Relaxed surfaces of MgSiO3 (C2/c)

Miller indices refer to the conventional cell with roughly a = 9.4 Å, b = 8.8 Å, c = 5.0 Å, beta = 102.8°. A slab's termination, or an adsorbate's site, needn't be the most stable one. Unless it was free, the lattice is the bulk crystal's, which may come from another functional.

A (110) slab (8 Mg, 24 O and 8 Si atoms), relaxed in r2SCAN:
40
Lattice="4.9937 0 0 1.012 6.3606 0 0 0 26.6482" pbc="T T F"
O 3.36 0.97 7.128
O 2.953 3.689 7.722
Mg 3.699 5.627 7.725
Si 3.478 2.2 8.102
O 2.019 6.165 8.497
O 5.071 2.371 8.684
Mg 1.407 4.31 8.926
Si 0.975 1.134 9.385
O 4.632 5.158 9.421
O 2.527 1.802 9.494
O 2.444 4.329 10.761
O 0.399 0.886 10.856
Si 4.018 4.906 10.867
O 4.94 3.65 11.475
Mg 3.721 1.653 11.55
O 3.973 6.111 11.94
Si 1.505 3.811 12.059
O 2.1 2.397 12.456
Mg 1.236 0.574 12.687
O 1.479 5 13.148
O 4.526 1.36 13.5
Mg 4.77 5.787 13.961
O 3.906 3.963 14.192
Si 4.5 2.55 14.589
O 2.033 0.249 14.708
Mg 2.284 4.707 15.098
O 1.066 2.711 15.174
Si 1.988 1.455 15.781
O 5.607 5.474 15.793
O 3.561 2.032 15.887
O 1.374 1.203 17.227
O 3.478 4.559 17.154
Si 5.031 5.227 17.263
Mg 4.599 2.051 17.722
O 0.935 3.99 17.964
O 3.986 0.195 18.151
Si 2.528 4.16 18.546
Mg 2.307 0.734 18.923
O 3.053 2.671 18.926
O 2.645 5.391 19.52

A (11-1) slab (12 Mg, 36 O and 12 Si atoms), relaxed in r2SCAN with the first 24 atoms held:
60
Lattice="6.4406 0 0 -0.3805 7.4944 0 0 0 26.8098" pbc="T T F"
Si 2.419 1.575 11.342
O 4.325 4.386 11.271
Si 3.641 5.919 11.285
O 1.735 3.108 11.357
O 1.276 0.515 11.776
Mg 5.666 1.121 11.959
O 3.72 1.666 12.247
O 0.498 5.262 12.378
Si 0.935 3.765 12.677
O 3.231 6.26 12.876
O 6.218 2.716 13.101
Mg 4.214 3.284 13.316
Mg 1.061 6.823 13.494
O 5.498 7.392 13.709
O 2.044 3.848 13.934
Si 4.341 6.343 14.133
O 4.778 4.846 14.432
O 1.936 0.947 14.562
Mg -0.01 1.492 14.851
O 4.38 2.098 15.033
Si 3.237 1.038 15.467
Si 1.635 4.188 15.525
O 0.951 5.722 15.539
O 3.54 6.999 15.453
O 1.804 5.05 7.624
O 1.272 2.051 7.686
Mg -0.007 5.621 7.844
O 4.625 6.127 7.851
O 2.732 7.416 7.936
Si 3.11 5.734 8.276
Si 1.86 0.812 8.45
O 3.691 4.046 8.846
Mg 5.132 0.44 8.944
Mg 1.688 3.485 8.924
O 0.281 7.299 8.905
O -0.121 4.506 9.5
O 2.649 1.478 9.758
Si 4.94 3.687 9.849
O 5.336 2.141 10.015
O 2.504 5.958 10.124
Mg 0.392 6.241 10.635
O 4.814 6.947 10.837
O 0.461 3.16 15.973
Mg 4.883 3.867 16.175
O 2.772 4.15 16.686
O 0.32 0.473 16.795
Si 0.336 6.421 16.961
O 3.007 1.136 17.052
O 5.396 5.602 17.31
Mg 0.524 2.173 17.866
O 4.994 2.809 17.905
Mg 3.587 6.623 17.886
O 1.585 6.061 17.964
Si 3.796 1.801 18.36
Si 2.165 4.374 18.534
O 2.544 2.691 18.874
O 0.651 3.981 18.959
Mg 5.282 4.486 18.966
O 4.384 0.562 19.124
O 3.471 5.058 19.186

A (010) slab (12 Mg, 36 O and 12 Si atoms), relaxed in r2SCAN:
60
Lattice="4.9937 0 0 2.0239 9.169 0 0 0 27.2721" pbc="T T F"
O 4.746 1.214 7.175
O 4.769 7.955 7.175
Mg 1.248 0 7.47
Si 3.997 1.889 8.386
Si 5.517 7.28 8.386
O 3.856 3.488 8.479
O 5.658 5.681 8.479
Mg 2.26 4.585 8.626
O 2.388 1.356 8.67
O 2.133 7.813 8.67
O 4.884 1.349 9.748
O 4.631 7.82 9.748
Si 1.47 1.829 10.016
Mg 4.757 4.585 10.044
Si 3.051 7.34 10.016
O 1.449 3.449 10.06
O 3.072 5.72 10.06
Mg 3.745 0 11.221
O 2.087 1.098 11.279
O 2.433 8.071 11.279
O 3.92 3.484 11.576
O 5.594 5.686 11.576
Mg 2.26 4.585 11.678
Mg 1.248 0 12.789
O 4.539 1.116 12.827
Si 4.529 2.733 12.833
Si 4.986 6.436 12.833
O 4.975 8.053 12.827
O 1.113 3.235 13.121
O 3.407 5.934 13.121
O 3.61 3.235 14.151
O 5.904 5.934 14.151
O 2.043 1.116 14.445
Si 2.032 2.733 14.439
Si 2.489 6.436 14.439
O 2.478 8.053 14.445
Mg 3.745 0 14.483
Mg 4.757 4.585 15.594
O 1.423 3.484 15.696
O 3.097 5.686 15.696
O 4.584 1.098 15.993
O 4.93 8.071 15.993
Mg 1.248 0 16.051
O 3.946 3.449 17.212
Mg 2.26 4.585 17.228
O 5.569 5.72 17.212
Si 3.967 1.829 17.256
Si 5.548 7.34 17.256
O 2.387 1.349 17.524
O 2.134 7.82 17.524
O 4.885 1.356 18.602
Mg 4.757 4.585 18.647
O 4.63 7.813 18.602
O 1.359 3.488 18.793
O 3.162 5.681 18.793
Si 1.5 1.889 18.886
Si 3.02 7.28 18.886
Mg 3.745 0 19.802
O 2.249 1.214 20.097
O 2.272 7.955 20.097

A (22-1) slab (16 Mg, 48 O and 16 Si atoms), relaxed in r2SCAN with the first 34 atoms held:
80
Lattice="6.4406 0 0 -1.1651 10.9388 0 0 0 25.2139" pbc="T T F"
Mg 1.846 3.125 10.58
O -0.158 3.732 10.561
Si 2.039 8.391 10.598
O 2.34 5.028 10.949
O 4.784 6.272 10.944
Mg 0.394 5.643 11.007
Si 0.554 10.925 10.994
Mg 5.285 8.207 11.341
Si 5.125 2.925 11.354
O 0.895 7.578 11.405
O 3.34 8.822 11.4
Si 3.641 5.459 11.75
O -0.603 10.118 11.787
Mg 3.834 10.725 11.768
O 2.829 0.543 12.124
O 5.562 1.656 12.203
O 4.325 4.036 12.323
O 1.735 2.889 12.891
O 0.498 5.269 13.011
O 3.231 6.382 13.09
Mg 1.061 7.139 13.446
O 5.498 7.746 13.426
Si 2.419 1.466 13.464
O 1.555 9.042 13.814
O 3.999 10.286 13.809
Si 0.935 4 13.86
Mg -0.391 9.656 13.872
Mg 5.666 1.282 14.207
Si 4.341 6.939 14.22
O 1.276 0.653 14.27
O 3.72 1.897 14.265
Mg 4.214 3.8 14.634
Si 2.856 9.472 14.615
O -0.222 3.193 14.653
O 2.062 5.872 7.186
O 0.754 8.216 7.247
O 3.41 9.558 7.525
Mg 1.494 9.981 7.717
O -0.478 10.614 7.814
O 3.119 1.119 8.023
Si 2.675 4.681 8.02
O 5.645 2.27 8.094
Si 1.216 7.017 8.093
Mg 1.12 1.476 8.241
O 4.187 4.893 8.32
Si 4.655 9.885 8.445
O 1.679 3.551 8.459
Mg -0.432 4.103 8.59
Si 4.449 1.461 8.847
O 0.116 6.054 8.861
Mg 4.594 6.841 8.965
O 2.38 7.418 9.266
O 5.127 8.621 9.361
O 5.145 0.141 9.57
O 1.36 9.818 10.052
O 1.314 1.298 10.199
O 4.011 2.48 10.181
O 2.049 4.445 15.032
O 4.746 5.627 15.015
O 3.535 8.046 15.162
O 0.915 6.784 15.644
O -0.232 9.243 15.852
O 2.515 10.446 15.948
Mg 1.466 0.084 16.249
O 5.944 0.871 16.353
Si 1.611 5.464 16.367
Mg 0.051 2.822 16.624
O 4.381 3.374 16.754
Si 0.24 7.979 16.769
O 1.873 2.032 16.893
Mg 4.94 5.449 16.972
O 0.415 4.655 17.12
Si 3.679 10.847 17.121
Si 3.385 2.244 17.194
O 2.941 5.806 17.19
O 5.373 7.25 17.4
Mg 3.401 7.883 17.497
O 1.485 8.306 17.689
O 3.998 1.053 18.027
O 4.141 9.648 17.967

A (101) slab (24 Mg, 72 O and 24 Si atoms), relaxed in r2SCAN:
120
Lattice="8.8179 0 0 0 11.5463 0 0 0 26.1141" pbc="T T F"
O 7.042 4.351 7.693
O 6.184 10.124 7.693
O 3.724 3.52 8.044
O 0.685 9.294 8.044
O 3.793 0.204 8.07
O 7.001 1.465 8.101
O 0.498 3.138 8.083
O 0.616 5.977 8.07
O 6.226 7.238 8.101
O 3.911 8.911 8.083
O 0.696 0.482 8.228
Mg 2.513 1.941 8.188
Mg 5.732 2.981 8.168
O 3.713 6.255 8.228
Mg 1.896 7.714 8.188
Mg 7.495 8.754 8.168
Si 8.452 4.682 8.347
Si 4.775 10.455 8.347
Si 8.493 1.772 8.503
Si 4.734 7.546 8.503
Si 3.584 4.778 9.068
Si 0.825 10.551 9.068
O 5.204 1.993 10.045
O 8.121 4.945 9.971
O 8.023 7.766 10.045
O 5.106 10.719 9.971
Mg 6.654 0.55 10.088
O 4.967 4.566 10.06
O 2.361 4.854 10.077
Mg 6.573 6.323 10.088
O 8.26 10.34 10.06
O 2.048 10.627 10.077
Mg 3.588 0.481 10.158
O 8.362 1.832 10.157
O 2.157 1.855 10.163
Mg 0.821 6.255 10.158
O 2.252 7.628 10.163
O 4.864 7.605 10.157
Si 0.882 1.97 11.124
Si 5.193 3.224 11.087
Si 3.527 7.743 11.124
Si 8.034 8.997 11.087
O 0.805 3.305 12.035
O 6.469 3.367 12.016
Mg 7.988 4.67 11.992
O 3.604 9.078 12.035
O 6.758 9.14 12.016
Mg 5.239 10.443 11.992
O 3.625 0.335 12.144
O 6.802 0.288 12.071
O 0.648 0.621 12.11
O 3.885 3.018 12.122
Mg 2.379 4.701 12.09
O 0.784 6.108 12.144
O 6.425 6.061 12.071
O 3.761 6.394 12.11
O 0.524 8.792 12.122
Mg 2.03 10.474 12.09
Si 8.061 0.492 13.021
Si 5.166 6.265 13.021
Si 3.652 1.652 13.093
Si 0.757 7.425 13.093
O 5.057 1.523 14.005
O 8.034 1.81 13.97
O 2.393 1.856 14.043
Mg 6.439 3.217 14.024
O 4.933 4.899 13.992
O 8.17 7.296 14.005
O 2.016 7.629 14.043
O 5.193 7.583 13.97
Mg 6.788 8.99 14.024
O 8.294 10.672 13.992
Mg 0.83 3.248 14.122
O 2.349 4.551 14.098
O 8.013 4.613 14.079
Mg 3.579 9.021 14.122
O 2.06 10.324 14.098
O 5.214 10.386 14.079
Si 5.29 0.174 14.99
Si 3.625 4.693 15.027
Si 7.936 5.947 14.99
Si 0.784 10.466 15.027
O 3.953 0.312 15.957
O 6.566 0.289 15.951
Mg 2.245 1.594 16.027
Mg 7.997 1.663 15.956
O 6.457 3.064 16.037
O 0.456 6.086 15.957
O 6.661 6.062 15.951
Mg 2.164 7.368 16.027
Mg 5.23 7.436 15.956
O 6.77 8.837 16.037
O 0.795 0.152 16.069
O 0.697 2.972 16.143
O 3.851 3.351 16.055
O 3.614 5.925 16.069
O 3.712 8.745 16.143
O 0.558 9.124 16.055
Si 5.234 3.14 17.046
Si 7.993 8.913 17.046
Si 4.084 0.372 17.611
Si 0.325 6.145 17.611
Si 0.366 3.236 17.767
Si 4.043 9.009 17.767
Mg 6.922 0.204 17.926
O 5.105 1.662 17.887
Mg 3.086 4.937 17.946
Mg 6.305 5.977 17.926
O 8.122 7.435 17.887
Mg 1.323 10.71 17.946
O 2.592 0.68 18.013
O 8.202 1.94 18.044
O 8.32 4.78 18.031
O 1.817 6.453 18.013
O 5.025 7.714 18.044
O 4.907 10.553 18.031
O 5.094 4.397 18.07
O 8.133 10.17 18.07
O 1.776 3.566 18.421
O 2.633 9.339 18.421

A (111) slab (12 Mg, 36 O and 12 Si atoms), relaxed in r2SCAN:
60
Lattice="6.4406 0 0 -1.1887 8.6667 0 0 0 25.0156" pbc="T T F"
O 4.671 3.702 7.524
O 5.169 1.122 7.744
O -0.211 8.166 7.748
O 0.584 5.61 7.824
O 2.541 2.141 7.982
Mg 0.701 1.452 8.135
O 2.498 7.201 8.112
Si 4.112 2.228 8.218
Mg 2.826 5.243 8.213
Si 5.782 4.65 8.324
Si 0.897 7.227 8.453
Mg 4.35 7.922 8.593
O 4.712 5.677 8.966
O 0.245 3.461 9.096
O 4.316 2.428 9.893
O 2.335 4.754 10.002
O 0.678 7.427 10.043
O -0.066 0.768 10.083
Si 1.063 3.928 10.492
Mg 4.14 4.912 10.841
Mg 1.777 0.571 10.949
Si 5.144 1.428 10.92
O 4.003 0.242 11.327
O -0.128 4.688 11.288
O 1.719 2.643 11.361
O 4.387 6.786 11.373
Mg -0.024 6.686 11.808
Si 3.206 7.504 12.16
O 5.546 2.079 12.314
O 3.703 4.006 12.52
O 1.93 6.622 12.495
O 0.087 8.549 12.701
Si 2.427 3.123 12.856
Mg 5.656 3.942 13.208
O 1.245 3.842 13.642
O 2.818 1.719 13.689
O -0.68 5.94 13.728
O 3.913 7.985 13.654
Si 1.677 0.533 14.096
Mg 5.044 1.391 14.066
Mg 1.492 5.716 14.175
Si 4.57 6.7 14.523
O 0.447 1.194 14.932
O 4.955 3.201 14.972
O 3.297 5.874 15.013
O 1.317 8.2 15.123
O 5.387 7.167 15.92
O 0.921 4.951 16.049
Mg 1.282 2.705 16.423
Si 4.735 3.401 16.562
Si -0.15 5.978 16.691
Mg 2.806 5.385 16.803
Si 1.52 8.4 16.798
Mg 6.12 0.509 16.88
O 3.134 3.427 16.903
O 3.091 8.487 17.033
O 5.048 5.018 17.192
O 1.652 0.839 17.271
O 5.843 2.462 17.268
O 0.962 6.926 17.492

A (130) slab (16 Mg, 48 O and 16 Si atoms), relaxed in r2SCAN:
80
Lattice="4.9937 0 0 -1.9578 14.4429 0 0 0 27.3316" pbc="T T F"
O 2.701 0.78 7.153
O 1.413 12.577 7.716
Mg 1.146 1.738 7.758
O -0.258 3.088 7.872
Si 1.414 14.118 8.061
O -0.01 0.101 8.532
Mg 0.704 11.369 8.973
Si 3.978 3.364 9.22
O 2.371 2.793 9.35
O -1.008 12.133 9.399
O 0.531 14.29 9.561
Si -1.044 13.714 9.669
O 3.861 4.874 9.793
O -0.002 9.6 9.819
Mg 2.258 5.837 10.264
O -0.129 2.454 10.37
O 0.691 6.982 10.44
Mg 3.407 10.737 10.621
O 1.624 11.642 10.718
Si 1.452 2.822 10.757
Si 0.623 8.53 10.834
O -1.618 14.092 11.112
Mg 3.688 0.701 11.304
O 1.428 4.363 11.306
O 2.218 8.948 11.259
Mg -0.251 5.438 11.611
O 2.065 1.759 11.761
O 3.078 6.534 11.991
Si 1.028 12.069 12.125
O -0.323 8.66 12.242
O -0.543 11.484 12.264
Si 3.098 8.095 12.425
O 0.986 13.61 12.573
O 3.89 3.96 12.721
Mg 1.224 0.241 12.835
O 4.518 1.305 13.208
Mg 2.224 4.948 13.176
O 1.955 11.191 13.222
O 0.558 6.017 13.486
Si 4.506 2.844 13.661
Si -1.47 11.599 13.671
O 2.478 8.426 13.846
O 1.081 3.252 14.11
O -1.482 13.138 14.124
Mg 0.812 9.495 14.156
Mg 1.812 14.202 14.496
O -0.854 10.483 14.61
O 2.05 0.833 14.759
Si -0.062 6.348 14.907
O 3.579 2.959 15.067
O 3.359 5.783 15.09
Si 2.007 2.374 15.206
O -0.042 7.909 15.34
O 0.971 12.684 15.57
Mg 3.287 9.005 15.721
O 1.608 10.08 16.026
Mg -0.652 13.742 16.028
O 0.818 5.495 16.073
O 4.654 0.351 16.22
Si 2.413 5.913 16.498
O 1.412 2.801 16.614
Si 1.584 11.621 16.575
Mg -0.371 3.706 16.711
O 2.345 7.461 16.892
O 3.165 11.989 16.961
Mg 0.778 8.606 17.068
O 3.038 4.843 17.513
O -0.825 9.569 17.539
Si 4.08 0.729 17.663
O 2.505 0.152 17.77
O 4.044 2.31 17.933
O 0.665 11.65 17.982
Si -0.942 11.079 18.112
Mg 2.332 3.074 18.359
O 3.046 14.342 18.8
Si 1.622 0.325 19.271
O 3.294 11.355 19.459
O 1.623 1.866 19.615
Mg 1.89 12.705 19.574
O 0.335 13.663 20.179

A (001) slab (12 Mg, 36 O and 12 Si atoms), relaxed in r2SCAN with the first 20 atoms held:
60
Lattice="6.4406 0 0 -0.4041 6.4279 0 0 0 28.1828" pbc="T T F"
O 3.602 3.369 12.036
O 2.055 1.283 12.298
O 5.937 5.413 12.34
Si 5.198 0.072 12.7
Mg 5.772 3.394 12.872
Mg 1.547 5.754 12.872
Si 2.492 2.614 13.045
O 1.335 3.686 13.405
O 3.493 5.981 13.447
O 5.882 1.227 13.708
O 3.293 2.253 14.474
O 5.278 3.928 14.736
O 0.995 6.222 14.778
Si 0.242 0.867 15.138
Mg 3.403 0.086 15.31
Mg 0.783 4.154 15.31
Si 3.977 3.408 15.483
O 2.833 4.496 15.843
O 0.679 2.198 15.885
O 5.573 0.112 16.147
O 3.186 3.68 7.367
O 5.101 5.814 7.412
O 1.014 1.969 7.541
Mg 5.102 3.79 7.72
Mg 0.987 0.054 7.881
Si 1.834 3.223 8.077
O 0.616 4.353 8.369
O 2.875 0.037 8.514
Si 4.032 6.287 8.483
O 4.906 1.433 8.934
O 2.467 2.925 9.718
O 4.327 4.951 9.732
O 0.578 0.458 9.955
Si 5.843 1.521 10.273
Mg 0.076 4.865 10.343
Mg 2.495 0.895 10.379
Si 3.127 4.14 10.605
O 6.169 2.963 10.87
O 2.011 5.229 10.989
O 4.759 0.861 11.346
O 4.416 2.619 16.836
O 0.32 4.68 17.193
O 3.006 0.517 17.313
Si 5.644 5.768 17.578
Mg 0.239 2.585 17.804
Mg 2.254 5.043 17.84
Si 3.332 1.96 17.91
O 2.157 3.022 18.228
O 0.268 0.556 18.465
O 4.444 4.958 18.451
O 4.269 2.047 19.249
O -0.141 3.443 19.669
Si 4.739 3.621 19.7
O 1.714 5.555 19.813
Si 0.9 0.258 20.106
Mg 1.747 3.426 20.302
Mg 3.669 6.119 20.463
O 1.72 1.512 20.641
O 3.67 4.094 20.771
O 5.585 6.228 20.816
